Relaxed structures: Sr(111) on Nb-ended Nb2AlC(0001) (211 MAX structure)

The metal film is strained to fit the substrate, and the learned potential PET-MAD placed it. DFT then relaxed the substrate's upper half and the film's two nearest planes, with the rest of the film rigid.

The substrate's slab alone (26 Al, 26 C and 52 Nb atoms), relaxed in r2SCAN+rVV10:
104
Lattice="-10.8464 2.6838 0 -7.7474 -8.0513 0 0 0 36.3453" pbc="T T F"
Al -13.945 -6.262 5.5
Al -10.846 -6.262 5.5
Al -7.747 -6.262 5.5
Al -15.495 -3.578 5.5
Al -12.396 -3.578 5.5
Al -9.297 -3.578 5.5
Al -6.198 -3.578 5.5
Al -13.945 -0.894 5.5
Al -10.846 -0.894 5.5
Al -7.747 -0.894 5.5
Al -4.648 -0.894 5.5
Al -1.549 -0.894 5.5
Al -9.297 1.789 5.5
Nb -9.294 -7.156 7.708
Nb -17.042 -4.472 7.708
Nb -13.943 -4.472 7.708
Nb -10.844 -4.472 7.708
Nb -7.745 -4.472 7.708
Nb -4.646 -4.472 7.708
Nb -12.393 -1.788 7.708
Nb -9.294 -1.788 7.708
Nb -6.195 -1.788 7.708
Nb -3.096 -1.788 7.708
Nb -10.844 0.896 7.708
Nb -7.745 0.896 7.708
Nb -4.646 0.896 7.708
C -15.494 -5.367 8.96
C -12.395 -5.367 8.96
C -9.296 -5.367 8.96
C -6.197 -5.367 8.96
C -13.944 -2.683 8.96
C -10.845 -2.683 8.96
C -7.746 -2.683 8.96
C -4.647 -2.683 8.96
C -12.395 0 8.96
C -9.296 0 8.96
C -6.197 0 8.96
C -3.098 0 8.96
C 0.001 0 8.96
Nb -13.945 -6.262 10.206
Nb -10.846 -6.262 10.206
Nb -7.747 -6.262 10.206
Nb -15.495 -3.578 10.206
Nb -12.396 -3.578 10.206
Nb -9.297 -3.578 10.206
Nb -6.198 -3.578 10.206
Nb -13.945 -0.895 10.206
Nb -10.846 -0.895 10.206
Nb -7.747 -0.895 10.206
Nb -4.648 -0.895 10.206
Nb -1.55 -0.895 10.206
Nb -9.297 1.789 10.206
Al -9.297 -7.157 12.439
Al -17.044 -4.473 12.439
Al -13.945 -4.473 12.439
Al -10.846 -4.473 12.439
Al -7.747 -4.473 12.439
Al -4.648 -4.473 12.439
Al -12.396 -1.789 12.439
Al -9.297 -1.789 12.439
Al -6.198 -1.789 12.439
Al -3.099 -1.789 12.439
Al -10.846 0.895 12.439
Al -7.747 0.895 12.439
Al -4.648 0.895 12.439
Nb -13.945 -6.264 14.69
Nb -10.846 -6.264 14.69
Nb -7.747 -6.264 14.69
Nb -15.494 -3.58 14.69
Nb -12.395 -3.58 14.69
Nb -9.296 -3.58 14.69
Nb -6.197 -3.58 14.69
Nb -13.945 -0.896 14.69
Nb -10.846 -0.896 14.69
Nb -7.747 -0.896 14.69
Nb -4.648 -0.896 14.69
Nb -1.549 -0.896 14.69
Nb -9.296 1.787 14.69
C -15.494 -5.369 15.952
C -12.395 -5.369 15.952
C -9.296 -5.369 15.952
C -6.197 -5.369 15.952
C -13.944 -2.686 15.952
C -10.845 -2.686 15.952
C -7.746 -2.686 15.952
C -4.647 -2.686 15.952
C -12.395 -0.002 15.952
C -9.296 -0.002 15.952
C -6.197 -0.002 15.952
C -3.098 -0.002 15.952
C -10.845 2.682 15.952
Nb -9.296 -7.159 17.129
Nb -17.043 -4.475 17.129
Nb -13.944 -4.475 17.129
Nb -10.845 -4.475 17.129
Nb -7.746 -4.475 17.129
Nb -4.647 -4.475 17.129
Nb -12.394 -1.791 17.129
Nb -9.296 -1.791 17.129
Nb -6.197 -1.791 17.129
Nb -3.098 -1.791 17.129
Nb -10.845 0.893 17.129
Nb -7.746 0.893 17.129
Nb -4.647 0.893 17.129

The strained film alone (28 Sr atoms), relaxed in r2SCAN+rVV10:
28
Lattice="-10.8464 2.6838 0 -7.7474 -8.0513 0 0 0 36.3453" pbc="T T F"
Sr -10.531 -7.038 19.384
Sr -17.172 -3.971 19.384
Sr -12.966 -3.588 19.384
Sr -8.761 -3.205 19.384
Sr -4.555 -2.821 19.384
Sr -11.196 0.246 19.384
Sr -6.99 0.629 19.384
Sr -12.741 -6.02 22.866
Sr -8.535 -5.637 22.866
Sr -15.175 -2.57 22.866
Sr -10.97 -2.186 22.866
Sr -6.764 -1.803 22.866
Sr -2.558 -1.42 22.866
Sr -9.199 1.648 22.866
Sr -14.961 -5.007 26.377
Sr -10.755 -4.624 26.377
Sr -6.549 -4.241 26.377
Sr -13.19 -1.173 26.377
Sr -8.984 -0.79 26.377
Sr -4.778 -0.407 26.377
Sr -0.573 -0.023 26.377
Sr -10.533 -7.052 29.879
Sr -17.174 -3.985 29.879
Sr -12.968 -3.602 29.879
Sr -8.763 -3.218 29.879
Sr -4.557 -2.835 29.879
Sr -11.197 0.232 29.879
Sr -6.992 0.616 29.879
